Relaxed structures from a DFT study of these cases, among others:
- the reaction Ga(NMe2)2* + F* + HNMe2(g) → Ga(NMe2)3* + HF(g) at a top Ga atom (originally bonded to 5 F) on GaF3(01-12) at its fivefold site
- the reaction Ga(NMe2)3* → Ga vacancy + Ga(NMe2)3(g) at a top Ga atom (originally bonded to 5 F) on GaF3(01-12) at its fivefold site
- the reaction Ga* + 3 F* → Ga vacancy + GaF3(g) at a top Ga atom (originally bonded to 5 F) on GaF3(01-12) at its fivefold site
- the reaction Ga* + 3 F* + 3 HNMe2(g) → Ga vacancy + Ga(NMe2)3(g) + 3 HF(g) at a top Ga atom (originally bonded to 5 F) on GaF3(01-12) at its fivefold site
- the vacancy left by removing a top Ga atom (originally bonded to 5 F) and 3 F on GaF3(01-12) at its fivefold site
- the etch reaction GaF3(s) + 3 HNMe2(g) → Ga(NMe2)3(g) + 3 HF(g) of bulk GaF3 (R-3c)
- gaseous Ga(NMe2)3
- the reaction Ga(NMe2)2* + F* + Ga(NMe2)3(g) → Ga(NMe2)3* + GaF(NMe2)2(g) at a top Ga atom (originally bonded to 5 F) on GaF3(01-12) at its fivefold site

They can include metastable forms and reference structures, such as a clean host or a free molecule. Learned potentials proposed many of the starting structures, and made any amorphous part.

A slab (C6F141Ga48H18N3), relaxed in r2SCAN+rVV10 with the first 56 atoms held:
216
Lattice="14.2072 0 0 0.9766 14.1736 0 0 0 30" pbc="T T F"
F 6.819 0.623 6
F 13.922 0.623 6
F 3.511 4.167 6.001
F 10.614 4.166 6
F 7.306 7.71 6
F 14.411 7.71 6
F 3.999 11.253 6
F 11.103 11.253 6
F 2.131 0.551 7.268
F 9.235 0.551 7.268
F 4.355 1.89 7.332
F 11.459 1.89 7.331
F 5.927 4.095 7.269
F 13.031 4.095 7.268
F 1.047 5.433 7.332
F 8.151 5.433 7.331
F 2.62 7.638 7.269
F 9.723 7.638 7.268
F 4.843 8.977 7.332
F 11.947 8.977 7.331
F 6.415 11.182 7.269
F 13.519 11.181 7.269
F 1.536 12.52 7.332
F 8.639 12.52 7.331
Ga 0.254 0.226 7.605
Ga 7.357 0.226 7.605
Ga 4.05 3.77 7.606
Ga 11.153 3.77 7.605
Ga 0.742 7.313 7.606
Ga 7.846 7.313 7.605
Ga 4.538 10.857 7.606
Ga 11.642 10.857 7.605
Ga 3.792 0.278 8.02
Ga 10.896 0.278 8.02
Ga 0.484 3.821 8.02
Ga 7.588 3.821 8.02
Ga 4.28 7.365 8.02
Ga 11.384 7.365 8.02
Ga 0.973 10.908 8.02
Ga 8.076 10.908 8.02
F 7.137 2.047 8.249
F 14.241 2.047 8.249
F 2.252 3.317 8.225
F 9.355 3.317 8.225
F 3.829 5.591 8.25
F 10.933 5.591 8.249
F 6.048 6.86 8.226
F 13.151 6.86 8.225
F 7.626 9.134 8.249
F 14.729 9.134 8.25
F 2.74 10.403 8.226
F 9.844 10.403 8.225
F 4.318 12.678 8.249
F 11.421 12.678 8.249
F 6.536 13.947 8.225
F 13.639 13.947 8.225
F 1.769 14.056 9.45
F 4.604 3.445 9.458
F 11.642 3.475 9.501
F 1.239 7.035 9.521
F 8.347 6.993 9.486
F 5.071 10.525 9.459
F 12.132 10.551 9.491
F 8.849 14.073 9.465
F 3.42 0.888 9.708
F 10.511 0.868 9.706
F 7.244 4.428 9.718
F 14.297 4.463 9.673
F 3.93 7.995 9.7
F 10.94 7.953 9.694
F 7.705 11.509 9.712
F 14.81 11.522 9.708
F 12.88 0.864 10.843
F 1.035 2.216 10.795
F 2.504 4.417 10.79
F 13.331 7.971 10.766
F 5.769 0.887 10.852
F 8.119 2.243 10.877
F 9.589 4.452 10.945
F 4.843 5.792 10.898
F 11.906 5.774 10.903
F 8.583 9.325 10.899
F 1.545 9.351 10.855
F 2.957 11.531 10.856
F 10.048 11.526 10.906
F 5.304 12.877 10.863
F 12.391 12.862 10.882
F 6.257 7.968 10.953
Ga 0.472 0.453 11.189
Ga 7.574 0.467 11.214
Ga 4.286 4.011 11.204
Ga 8.081 7.544 11.243
Ga 4.747 11.101 11.194
Ga 11.398 3.999 11.317
Ga 0.922 7.587 11.343
Ga 11.857 11.097 11.28
Ga 0.738 4.004 11.374
Ga 11.638 7.569 11.417
Ga 4.03 0.473 11.469
Ga 11.126 0.461 11.466
Ga 7.846 4.016 11.487
Ga 4.482 7.569 11.457
Ga 1.204 11.076 11.477
Ga 8.304 11.113 11.479
F 9.306 0.04 11.822
F 2.225 0.061 11.827
F 3.764 2.302 11.848
F 10.815 2.273 11.822
F 13.175 3.513 11.768
F 6.029 3.603 11.83
F 2.739 7.113 11.833
F 11.292 9.377 11.819
F 6.491 10.69 11.823
F 13.611 10.677 11.831
F 0.944 12.927 11.847
F 7.997 12.938 11.847
F 0.469 5.772 11.852
F 7.537 5.847 11.869
F 9.826 7.173 11.885
F 4.237 9.395 11.867
F 0.128 1.111 12.97
F 7.16 1.112 12.981
F 3.925 4.638 13.001
F 0.567 8.156 12.983
F 4.384 11.74 12.969
F 1.448 3.541 13.059
F 11.159 4.557 13.109
F 7.723 8.179 13.053
F 11.532 11.707 13.067
F 4.555 0.102 13.237
F 11.679 0.096 13.199
F 8.369 3.666 13.245
F 12.229 7.223 13.162
F 1.755 10.814 13.249
F 8.824 10.757 13.239
F 4.929 7.245 13.306
F 13.557 4.578 14.237
F 11.964 2.386 14.294
F 12.374 9.556 14.292
F 2.476 1.015 14.432
F 9.539 1.081 14.35
F 6.318 4.547 14.447
F 6.746 11.653 14.394
F 4.91 2.385 14.489
F 8.68 6.028 14.477
F 13.894 11.751 14.466
F 9.112 13.1 14.499
F 5.393 9.481 14.587
Ga 4.96 11.297 14.63
Ga 0.671 0.723 14.658
Ga 7.763 0.731 14.661
Ga 4.526 4.181 14.665
Ga 8.351 7.802 14.717
F 2.022 13.09 14.741
Ga 1.073 4.159 14.773
F 10.17 8.171 14.812
Ga 12.086 11.347 14.833
Ga 11.763 4.169 14.911
Ga 12.068 7.802 14.918
Ga 11.338 0.76 15.008
Ga 4.278 0.633 15.081
Ga 8.151 4.212 15.093
F 1.534 5.805 15.102
Ga 4.898 7.662 15.111
Ga 1.408 11.21 15.094
Ga 8.537 11.342 15.072
F 11.482 6.03 15.259
F 3.314 10.805 15.273
F 6.128 0.239 15.388
F 13.234 0.384 15.369
F 0.597 2.465 15.419
F 2.887 3.676 15.357
F 9.948 3.812 15.354
F 10.338 10.897 15.365
F 4.801 12.947 15.449
F 11.848 13.108 15.374
F 7.618 2.376 15.474
F 4.417 5.844 15.485
F 6.681 7.341 15.509
F 0.834 9.393 15.481
F 8.087 9.46 15.451
F 3.827 8.255 16.333
F 12.509 3.904 16.494
H 14.575 6.857 16.49
F 10.945 1.244 16.639
F 12.591 10.828 16.601
F 3.864 1.155 16.696
F 7.733 4.83 16.676
N 12.837 8.059 16.661
F 8.085 11.826 16.691
H 13.11 5.945 16.935
N 1.083 11.398 16.996
H 13.79 12.904 16.966
C 13.655 6.879 17.071
Ga 14.06 9.702 17.135
H 11.011 8.968 17.299
H 11.075 7.191 17.507
H 2.728 10.155 17.536
C 14.687 12.638 17.512
H 1.193 13.468 17.461
C 11.646 8.121 17.564
H 3.042 11.9 17.66
C 2.292 11.116 17.805
H 13.884 6.986 18.131
H 12.003 8.247 18.588
H 14.424 12.5 18.564
H 1.684 7.981 18.709
N 14.245 9.28 18.932
H 2.014 11.096 18.859
C 1.148 8.535 19.483
H 12.774 10.686 19.473
C 13.605 10.13 19.913
H 1.884 9.182 19.987
H 0.798 7.808 20.232
H 14.295 10.862 20.368
H 13.196 9.529 20.739

A slab (C6F141Ga48H18N3), relaxed in r2SCAN+rVV10 with the first 56 atoms held:
216
Lattice="14.2072 0 0 0.9766 14.1736 0 0 0 30" pbc="T T F"
F 6.819 0.623 6
F 13.922 0.623 6
F 3.511 4.167 6.001
F 10.614 4.166 6
F 7.306 7.71 6
F 14.411 7.71 6
F 3.999 11.253 6
F 11.103 11.253 6
F 2.131 0.551 7.268
F 9.235 0.551 7.268
F 4.355 1.89 7.332
F 11.459 1.89 7.331
F 5.927 4.095 7.269
F 13.031 4.095 7.268
F 1.047 5.433 7.332
F 8.151 5.433 7.331
F 2.62 7.638 7.269
F 9.723 7.638 7.268
F 4.843 8.977 7.332
F 11.947 8.977 7.331
F 6.415 11.182 7.269
F 13.519 11.181 7.269
F 1.536 12.52 7.332
F 8.639 12.52 7.331
Ga 0.254 0.226 7.605
Ga 7.357 0.226 7.605
Ga 4.05 3.77 7.606
Ga 11.153 3.77 7.605
Ga 0.742 7.313 7.606
Ga 7.846 7.313 7.605
Ga 4.538 10.857 7.606
Ga 11.642 10.857 7.605
Ga 3.792 0.278 8.02
Ga 10.896 0.278 8.02
Ga 0.484 3.821 8.02
Ga 7.588 3.821 8.02
Ga 4.28 7.365 8.02
Ga 11.384 7.365 8.02
Ga 0.973 10.908 8.02
Ga 8.076 10.908 8.02
F 7.137 2.047 8.249
F 14.241 2.047 8.249
F 2.252 3.317 8.225
F 9.355 3.317 8.225
F 3.829 5.591 8.25
F 10.933 5.591 8.249
F 6.048 6.86 8.226
F 13.151 6.86 8.225
F 7.626 9.134 8.249
F 14.729 9.134 8.25
F 2.74 10.403 8.226
F 9.844 10.403 8.225
F 4.318 12.678 8.249
F 11.421 12.678 8.249
F 6.536 13.947 8.225
F 13.639 13.947 8.225
F 1.77 14.063 9.448
F 4.589 3.45 9.468
F 11.68 3.437 9.455
F 1.229 7.038 9.521
F 8.347 6.99 9.484
F 5.079 10.52 9.455
F 12.131 10.557 9.494
F 8.858 14.072 9.464
F 3.429 0.886 9.709
F 10.506 0.885 9.702
F 7.226 4.431 9.712
F 14.333 4.386 9.72
F 3.932 7.991 9.702
F 10.927 7.973 9.684
F 7.713 11.514 9.712
F 14.807 11.521 9.704
F 5.781 0.886 10.85
F 12.877 0.88 10.834
F 11.893 5.793 10.835
F 13.314 7.986 10.755
F 2.964 11.524 10.846
F 1.022 2.224 10.862
F 8.131 2.245 10.868
F 2.491 4.408 10.875
F 9.578 4.44 10.856
F 4.836 5.787 10.904
F 1.541 9.347 10.851
F 8.587 9.324 10.894
F 10.055 11.531 10.909
F 5.319 12.868 10.851
F 12.389 12.878 10.887
F 6.255 7.957 10.961
Ga 0.478 0.452 11.19
Ga 7.58 0.468 11.211
Ga 4.282 4.001 11.223
Ga 11.392 4.012 11.2
Ga 8.077 7.547 11.238
Ga 4.752 11.096 11.188
Ga 11.863 11.107 11.282
Ga 0.91 7.584 11.352
Ga 11.633 7.583 11.402
Ga 4.039 0.46 11.47
Ga 11.132 0.482 11.455
Ga 0.741 4.004 11.509
Ga 7.846 4.014 11.472
Ga 4.47 7.56 11.463
Ga 1.209 11.072 11.467
Ga 8.31 11.113 11.477
F 2.236 0.035 11.813
F 9.317 0.065 11.831
F 10.828 2.311 11.816
F 6.043 3.596 11.83
F 13.114 3.582 11.837
F 0.4 5.798 11.831
F 2.722 7.125 11.838
F 11.29 9.383 11.828
F 6.501 10.684 11.819
F 13.611 10.683 11.828
F 0.939 12.92 11.827
F 3.773 2.284 11.856
F 7.558 5.841 11.87
F 9.829 7.172 11.872
F 4.243 9.392 11.864
F 8.013 12.94 11.852
F 0.108 1.059 12.959
F 7.202 1.131 12.981
F 3.96 4.619 13.009
F 11.025 4.671 12.966
F 14.707 8.195 12.966
F 4.401 11.736 12.961
F 7.741 8.177 13.054
F 11.546 11.727 13.071
F 4.618 0.077 13.215
F 11.665 0.155 13.202
F 1.265 3.554 13.228
F 8.412 3.682 13.238
F 12.175 7.173 13.175
F 8.85 10.75 13.231
F 1.77 10.824 13.236
F 4.931 7.244 13.305
F 12.371 9.56 14.256
F 2.541 0.982 14.355
F 9.575 1.093 14.423
F 11.973 2.466 14.376
F 6.775 11.64 14.376
F 4.971 2.375 14.458
F 6.34 4.549 14.456
F 1.727 5.801 14.532
F 8.7 6.025 14.467
F 13.905 11.754 14.458
F 9.148 13.102 14.475
Ga 0.723 0.721 14.634
Ga 11.646 4.262 14.631
F 13.443 4.565 14.61
F 5.408 9.474 14.588
Ga 4.984 11.292 14.622
Ga 7.785 0.728 14.66
Ga 4.535 4.172 14.676
Ga 8.346 7.801 14.724
F 2.068 13.087 14.728
Ga 12.105 11.348 14.832
Ga 12.073 7.826 14.904
F 10.179 8.139 14.858
Ga 11.385 0.738 15.028
Ga 4.305 0.64 15.052
Ga 1.142 4.241 15.138
Ga 8.144 4.219 15.08
Ga 4.886 7.654 15.111
Ga 1.438 11.236 15.077
Ga 8.559 11.346 15.059
F 13.236 0.311 15.286
F 11.459 5.973 15.335
F 3.334 10.805 15.26
F 6.166 0.238 15.388
F 0.622 2.339 15.435
F 2.993 3.627 15.449
F 10.003 3.834 15.374
F 0.879 9.412 15.447
F 10.359 10.892 15.359
F 4.844 12.939 15.435
F 11.852 13.108 15.401
F 7.658 2.39 15.47
F 4.462 5.844 15.503
F 6.687 7.341 15.505
F 8.109 9.464 15.45
H 14.615 6.866 16.138
F 3.832 8.267 16.338
N 12.908 8.039 16.605
F 12.62 10.795 16.584
F 3.903 1.129 16.677
F 11.094 1.319 16.654
F 7.825 4.843 16.682
F 8.118 11.845 16.675
H 13.253 5.936 16.804
F 0.811 4.445 16.856
C 13.799 6.871 16.862
N 1.104 11.416 16.981
H 13.778 12.889 16.958
Ga 14.128 9.699 17.101
H 11.13 8.869 17.442
H 11.222 7.084 17.52
H 2.782 10.214 17.519
C 14.677 12.638 17.506
H 1.163 13.485 17.465
C 11.791 8.014 17.598
H 3.05 11.967 17.644
C 2.321 11.164 17.789
H 14.2 6.95 17.87
H 1.883 8.019 18.51
H 12.227 8.073 18.595
H 14.414 12.482 18.555
H 2.044 11.134 18.844
N 14.38 9.203 18.864
C 1.327 8.468 19.336
H 12.858 10.5 19.525
H 2.031 9.108 19.892
C 13.72 9.951 19.912
H 1.028 7.655 20.014
H 14.385 10.68 20.405
H 13.351 9.277 20.7

A slab (C6F141Ga48H18N3), relaxed in r2SCAN+rVV10 with the first 56 atoms held:
216
Lattice="14.2072 0 0 0.9766 14.1736 0 0 0 30" pbc="T T F"
F 6.819 0.623 6
F 13.922 0.623 6
F 3.511 4.167 6.001
F 10.614 4.166 6
F 7.306 7.71 6
F 14.411 7.71 6
F 3.999 11.253 6
F 11.103 11.253 6
F 2.131 0.551 7.268
F 9.235 0.551 7.268
F 4.355 1.89 7.332
F 11.459 1.89 7.331
F 5.927 4.095 7.269
F 13.031 4.095 7.268
F 1.047 5.433 7.332
F 8.151 5.433 7.331
F 2.62 7.638 7.269
F 9.723 7.638 7.268
F 4.843 8.977 7.332
F 11.947 8.977 7.331
F 6.415 11.182 7.269
F 13.519 11.181 7.269
F 1.536 12.52 7.332
F 8.639 12.52 7.331
Ga 0.254 0.226 7.605
Ga 7.357 0.226 7.605
Ga 4.05 3.77 7.606
Ga 11.153 3.77 7.605
Ga 0.742 7.313 7.606
Ga 7.846 7.313 7.605
Ga 4.538 10.857 7.606
Ga 11.642 10.857 7.605
Ga 3.792 0.278 8.02
Ga 10.896 0.278 8.02
Ga 0.484 3.821 8.02
Ga 7.588 3.821 8.02
Ga 4.28 7.365 8.02
Ga 11.384 7.365 8.02
Ga 0.973 10.908 8.02
Ga 8.076 10.908 8.02
F 7.137 2.047 8.249
F 14.241 2.047 8.249
F 2.252 3.317 8.225
F 9.355 3.317 8.225
F 3.829 5.591 8.25
F 10.933 5.591 8.249
F 6.048 6.86 8.226
F 13.151 6.86 8.225
F 7.626 9.134 8.249
F 14.729 9.134 8.25
F 2.74 10.403 8.226
F 9.844 10.403 8.225
F 4.318 12.678 8.249
F 11.421 12.678 8.249
F 6.536 13.947 8.225
F 13.639 13.947 8.225
F 11.678 3.441 9.465
F 4.58 3.454 9.469
F 1.252 7.008 9.5
F 8.341 6.978 9.473
F 5.076 10.522 9.456
F 12.144 10.54 9.474
F 1.738 14.132 9.5
F 8.858 14.073 9.46
F 3.438 0.896 9.709
F 10.521 0.888 9.703
F 7.211 4.425 9.711
F 14.317 4.383 9.722
F 3.933 7.986 9.707
F 10.936 7.959 9.691
F 7.713 11.522 9.705
F 14.827 11.496 9.707
F 13.314 7.959 10.72
F 5.775 0.895 10.848
F 11.896 5.772 10.844
F 1.582 9.342 10.78
F 5.335 12.878 10.847
F 12.887 0.919 10.924
F 8.114 2.245 10.865
F 2.468 4.408 10.897
F 9.566 4.442 10.866
F 4.825 5.795 10.909
F 8.592 9.319 10.867
F 2.973 11.532 10.899
F 10.073 11.531 10.888
F 12.383 12.87 10.869
F 1.014 2.244 11.002
F 6.259 7.962 10.96
Ga 7.572 0.464 11.206
Ga 4.272 4.009 11.215
Ga 11.377 4.01 11.215
Ga 8.081 7.541 11.224
Ga 4.771 11.106 11.188
Ga 0.468 0.443 11.308
Ga 0.919 7.606 11.282
Ga 11.882 11.089 11.252
Ga 11.638 7.572 11.424
Ga 4.04 0.468 11.475
Ga 11.127 0.473 11.455
Ga 0.708 4.031 11.503
Ga 7.832 4.014 11.469
Ga 4.48 7.576 11.471
Ga 1.224 11.038 11.494
Ga 8.33 11.106 11.457
F 2.253 0.032 11.811
F 9.307 0.061 11.818
F 10.81 2.31 11.805
F 6.022 3.605 11.839
F 0.429 5.822 11.845
F 9.814 7.145 11.839
F 11.303 9.381 11.827
F 13.62 10.642 11.803
F 6.521 10.673 11.805
F 8.015 12.931 11.84
F 15.067 12.885 11.761
F 3.762 2.3 11.863
F 13.113 3.608 11.884
F 7.535 5.836 11.86
F 2.732 7.137 11.858
F 4.253 9.402 11.868
F 14.724 8.25 12.875
F 7.17 1.116 12.971
F 3.919 4.659 12.999
F 11.022 4.65 12.999
F 7.788 8.151 13.046
F 4.47 11.758 12.959
F 0.217 1.014 13.131
F 11.601 11.652 13.06
F 4.591 0.123 13.242
F 11.635 0.099 13.184
F 8.383 3.655 13.23
F 12.075 7.183 13.17
F 8.903 10.734 13.19
F 1.255 3.766 13.337
F 4.971 7.283 13.326
F 1.706 10.607 13.257
F 2.102 12.905 13.908
F 11.844 2.39 14.312
F 6.866 11.665 14.325
F 9.537 1.1 14.383
F 6.32 4.603 14.426
F 8.794 5.948 14.419
F 4.921 2.416 14.463
F 12.611 9.49 14.522
F 13.957 11.801 14.491
F 9.152 13.088 14.461
Ga 7.773 0.716 14.643
F 2.509 0.83 14.562
Ga 4.534 4.205 14.647
F 5.456 9.51 14.571
Ga 5.096 11.349 14.608
Ga 11.552 4.176 14.675
Ga 8.549 7.76 14.657
Ga 0.723 0.316 14.836
F 13.386 4.221 14.779
F 10.33 8.055 14.847
H 0.928 8.585 14.839
Ga 12.162 11.319 14.806
F 13.909 6.779 14.948
Ga 11.325 0.682 15.017
Ga 12.348 7.611 15.032
Ga 8.632 11.308 15.024
Ga 1.542 11.466 15.04
Ga 4.321 0.652 15.112
Ga 8.114 4.211 15.068
Ga 5.124 7.67 15.137
Ga 0.981 3.844 15.193
F 3.428 10.964 15.238
F 13.132 0.216 15.29
F 2.902 3.726 15.341
H 2.603 8.833 15.342
F 10.419 10.819 15.295
F 11.751 13.078 15.317
F 6.176 0.234 15.399
F 7.595 2.391 15.434
F 9.927 3.743 15.425
F 4.393 5.902 15.426
F 8.199 9.424 15.375
F 11.466 5.832 15.459
F 6.885 7.267 15.45
F 4.97 12.956 15.503
F 0.642 2.08 15.632
C 1.575 8.761 15.69
F 1.79 13.062 16.194
H 1.516 7.917 16.381
N 1.198 10.031 16.386
F 11.019 1.307 16.628
F 0.974 4.843 16.613
F 4.414 8.249 16.61
F 12.614 11.084 16.637
F 8.186 11.773 16.65
F 4.03 1.267 16.721
F 7.756 4.842 16.659
N 12.491 8.137 16.951
H 10.717 9.325 17.047
H 3.141 10.315 17.245
H 14.005 6.675 17.321
Ga 13.656 9.704 17.332
H 10.514 7.614 17.499
C 11.174 8.484 17.562
C 2.109 10.237 17.564
H 12.364 6.138 17.667
C 13.046 6.987 17.727
H 1.815 11.135 18.106
H 2.037 9.375 18.227
H 11.319 8.741 18.613
H 13.135 7.273 18.777
H 12.713 11.916 18.885
N 13.628 10.03 19.142
C 13.356 11.388 19.588
H 14.273 11.982 19.727
H 14.726 8.329 19.754
C 14.45 9.325 20.104
H 1.176 9.862 20.341
H 12.84 11.361 20.556
H 13.904 9.203 21.049

A slab (C6F141Ga48H18N3), relaxed in r2SCAN+rVV10 with the first 56 atoms held:
216
Lattice="14.2072 0 0 0.9766 14.1736 0 0 0 30" pbc="T T F"
F 6.819 0.623 6
F 13.922 0.623 6
F 3.511 4.167 6.001
F 10.614 4.166 6
F 7.306 7.71 6
F 14.411 7.71 6
F 3.999 11.253 6
F 11.103 11.253 6
F 2.131 0.551 7.268
F 9.235 0.551 7.268
F 4.355 1.89 7.332
F 11.459 1.89 7.331
F 5.927 4.095 7.269
F 13.031 4.095 7.268
F 1.047 5.433 7.332
F 8.151 5.433 7.331
F 2.62 7.638 7.269
F 9.723 7.638 7.268
F 4.843 8.977 7.332
F 11.947 8.977 7.331
F 6.415 11.182 7.269
F 13.519 11.181 7.269
F 1.536 12.52 7.332
F 8.639 12.52 7.331
Ga 0.254 0.226 7.605
Ga 7.357 0.226 7.605
Ga 4.05 3.77 7.606
Ga 11.153 3.77 7.605
Ga 0.742 7.313 7.606
Ga 7.846 7.313 7.605
Ga 4.538 10.857 7.606
Ga 11.642 10.857 7.605
Ga 3.792 0.278 8.02
Ga 10.896 0.278 8.02
Ga 0.484 3.821 8.02
Ga 7.588 3.821 8.02
Ga 4.28 7.365 8.02
Ga 11.384 7.365 8.02
Ga 0.973 10.908 8.02
Ga 8.076 10.908 8.02
F 7.137 2.047 8.249
F 14.241 2.047 8.249
F 2.252 3.317 8.225
F 9.355 3.317 8.225
F 3.829 5.591 8.25
F 10.933 5.591 8.249
F 6.048 6.86 8.226
F 13.151 6.86 8.225
F 7.626 9.134 8.249
F 14.729 9.134 8.25
F 2.74 10.403 8.226
F 9.844 10.403 8.225
F 4.318 12.678 8.249
F 11.421 12.678 8.249
F 6.536 13.947 8.225
F 13.639 13.947 8.225
F 11.678 3.436 9.453
F 4.591 3.454 9.467
F 1.244 7.028 9.506
F 8.357 6.983 9.474
F 5.073 10.528 9.461
F 12.137 10.543 9.487
F 1.762 14.072 9.459
F 8.858 14.074 9.464
F 3.432 0.886 9.711
F 10.51 0.882 9.705
F 7.218 4.436 9.709
F 14.32 4.395 9.712
F 3.921 7.991 9.701
F 10.927 7.972 9.688
F 7.711 11.521 9.708
F 14.835 11.487 9.725
F 13.31 7.972 10.728
F 12.875 0.881 10.841
F 9.57 4.442 10.848
F 11.887 5.792 10.843
F 5.78 0.891 10.855
F 1.013 2.226 10.856
F 8.127 2.251 10.864
F 2.485 4.418 10.86
F 4.832 5.797 10.902
F 6.252 7.959 10.929
F 1.56 9.344 10.861
F 8.592 9.327 10.877
F 2.965 11.524 10.892
F 10.064 11.517 10.902
F 5.32 12.876 10.861
F 12.388 12.873 10.888
Ga 0.474 0.448 11.213
Ga 7.58 0.473 11.21
Ga 4.274 4.01 11.217
Ga 11.383 4.008 11.195
Ga 8.075 7.552 11.216
Ga 4.757 11.104 11.199
Ga 0.916 7.58 11.312
Ga 11.877 11.097 11.264
Ga 11.639 7.579 11.408
Ga 4.035 0.471 11.477
Ga 11.135 0.479 11.46
Ga 0.734 4.003 11.491
Ga 7.837 4.02 11.465
Ga 4.471 7.569 11.459
Ga 1.224 11.056 11.538
Ga 8.313 11.116 11.466
F 2.236 0.052 11.827
F 9.319 0.063 11.827
F 3.764 2.298 11.85
F 10.822 2.311 11.817
F 6.036 3.61 11.833
F 13.106 3.592 11.833
F 0.405 5.803 11.813
F 6.508 10.687 11.818
F 13.611 10.67 11.832
F 0.927 12.91 11.826
F 8.02 12.941 11.849
F 7.557 5.85 11.86
F 2.723 7.139 11.852
F 9.826 7.184 11.874
F 4.251 9.396 11.866
F 11.318 9.375 11.857
F 14.663 8.208 12.908
F 0.113 1.09 12.971
F 7.207 1.136 12.976
F 3.949 4.64 12.999
F 11.002 4.675 12.957
F 7.701 8.191 13.016
F 4.415 11.748 12.974
F 11.545 11.696 13.058
F 4.598 0.113 13.23
F 11.679 0.153 13.203
F 1.271 3.567 13.207
F 8.389 3.689 13.234
F 12.195 7.177 13.196
F 8.844 10.746 13.219
F 4.949 7.268 13.309
F 1.72 10.749 13.323
F 9.589 1.114 14.394
F 4.956 2.417 14.429
F 12.008 2.46 14.364
F 8.736 6.022 14.427
F 12.488 9.521 14.417
F 6.783 11.638 14.402
F 13.901 11.741 14.448
F 2.063 13.092 14.383
F 2.533 1.01 14.473
F 6.325 4.581 14.504
F 13.415 4.627 14.53
F 1.693 5.827 14.471
F 9.156 13.101 14.466
Ga 11.642 4.242 14.605
F 5.344 9.506 14.569
Ga 4.984 11.356 14.648
Ga 0.705 0.699 14.662
Ga 7.812 0.74 14.651
Ga 4.508 4.198 14.673
Ga 8.35 7.796 14.658
F 10.168 8.176 14.669
Ga 12.113 11.389 14.806
Ga 11.989 7.781 14.934
H 0.607 8.221 14.911
Ga 11.404 0.741 15.04
H 2.295 8.587 14.96
Ga 8.574 11.345 15.043
Ga 4.325 0.69 15.082
Ga 8.145 4.229 15.075
Ga 1.105 4.263 15.082
Ga 4.97 7.668 15.119
Ga 1.42 11.402 15.224
F 13.235 0.291 15.334
F 11.43 5.963 15.339
F 10.378 10.859 15.302
F 3.351 10.958 15.343
F 6.194 0.259 15.373
F 0.579 2.375 15.4
F 10.009 3.823 15.354
F 8.125 9.445 15.427
F 11.8 13.139 15.361
F 7.667 2.407 15.463
F 2.955 3.678 15.453
F 4.401 5.89 15.458
F 6.752 7.293 15.474
F 4.893 13.007 15.462
C 1.415 8.464 15.595
H 1.603 7.637 16.28
N 1.13 9.718 16.337
F 11.053 1.378 16.63
F 4.275 8.235 16.598
F 12.573 10.991 16.599
F 4.044 1.252 16.707
F 7.891 4.884 16.675
F 8.194 11.811 16.683
F 1.23 12.425 16.675
F 0.685 4.61 16.764
N 12.468 8.059 16.792
H 13.984 6.543 16.949
H 10.673 9.207 17.042
H 3.088 9.91 17.196
Ga 13.64 9.628 17.297
H 10.506 7.455 17.385
H 12.381 6.038 17.479
C 13.081 6.871 17.459
C 11.155 8.331 17.474
C 2.061 9.83 17.52
H 1.978 8.922 18.122
H 1.789 10.701 18.11
H 13.31 7.137 18.493
H 11.355 8.525 18.529
H 12.365 11.632 18.89
N 13.469 9.842 19.11
C 13.04 11.15 19.595
H 14.677 8.216 19.726
H 13.885 11.83 19.773
C 14.337 9.192 20.075
H 1.024 9.787 20.317
H 12.506 11.028 20.544
H 13.79 9.033 21.013
